Relaxed crystal structures

Nb2InN (P-3m1), relaxed in r2SCAN:
{"group": "P-3m1", "cell": {"a": 3.168, "c": 14.635}, "sites": [["Nb", "2d", "1/3", "2/3", 0.0826], ["Nb", "2d", "2/3", "1/3", 0.2428], ["In", "2d", "1/3", "2/3", 0.4078], ["N", "2c", 0, 0, 0.1623]]}

Mg2InN (P63/mmc), relaxed in r2SCAN:
{"group": "P6_3/mmc", "cell": {"a": 3.213, "c": 16.076}, "sites": [["Mg", "4f", "1/3", "2/3", 0.0635], ["In", "2c", "1/3", "2/3", 0.25], ["N", "2a", 0, 0, 0]]}

Mg2InN (Cmcm), relaxed in r2SCAN:
{"group": "Cmcm", "cell": {"a": 3.189, "b": 19.631, "c": 4.29}, "sites": [["Mg", "4c", 0, 0.1338, 0.25], ["Mg", "4c", 0, 0.2751, 0.25], ["In", "4c", 0, 0.4516, 0.25], ["N", "4c", 0, 0.7029, 0.25]]}

Mg2InN (Pmmn), relaxed in r2SCAN:
{"group": "Pmmn", "origin": 2, "cell": {"a": 3.229, "b": 4.239, "c": 9.711}, "sites": [["Mg", "2a", 0.25, 0.25, 0.7654], ["Mg", "2a", 0.25, 0.25, 0.0509], ["In", "2a", 0.25, 0.25, 0.4143], ["N", "2b", 0.25, 0.75, 0.0954]]}

Mn2InN (P63/mmc), relaxed in r2SCAN:
{"group": "P6_3/mmc", "cell": {"a": 3.097, "c": 13.901}, "sites": [["Mn", "4f", "1/3", "2/3", 0.0792], ["In", "2d", "1/3", "2/3", 0.75], ["N", "2a", 0, 0, 0]]}

Mn2InN (Cmcm), relaxed in r2SCAN:
{"group": "Cmcm", "cell": {"a": 2.995, "b": 19.686, "c": 4.023}, "sites": [["Mn", "4c", 0, 0.1384, 0.25], ["Mn", "4c", 0, 0.2834, 0.25], ["In", "4c", 0, 0.4421, 0.25], ["N", "4c", 0, 0.7085, 0.25]]}

Mn2InN (P63/mmc), relaxed in PBEsol:
{"group": "P6_3/mmc", "cell": {"a": 2.961, "c": 12.586}, "sites": [["Mn", "4f", "1/3", "2/3", 0.0733], ["In", "2d", "1/3", "2/3", 0.75], ["N", "2a", 0, 0, 0]]}

Mn2InN (R-3m), relaxed in r2SCAN:
{"group": "R-3m", "cell": {"a": 3.09, "c": 21.053}, "sites": [["Mn", "6c", 0, 0, 0.281], ["In", "3b", 0, 0, 0.5], ["N", "3a", 0, 0, 0]]}

Mn2InN (P4/nmm), relaxed in r2SCAN:
{"group": "P4/nmm", "origin": 2, "cell": {"a": 3.006, "c": 12.695}, "sites": [["Mn", "2c", 0.25, 0.25, 0.9206], ["Mn", "2c", 0.25, 0.25, 0.2371], ["In", "2c", 0.25, 0.25, 0.6057], ["N", "2c", 0.25, 0.25, 0.0847]]}

Mn2InN (I4/mmm), relaxed in r2SCAN:
{"group": "I4/mmm", "cell": {"a": 3.015, "c": 25.567}, "sites": [["Mn", "4e", 0, 0, 0.2108], ["Mn", "4e", 0, 0, 0.3674], ["In", "4e", 0, 0, 0.0564], ["N", "4e", 0, 0, 0.2921]]}
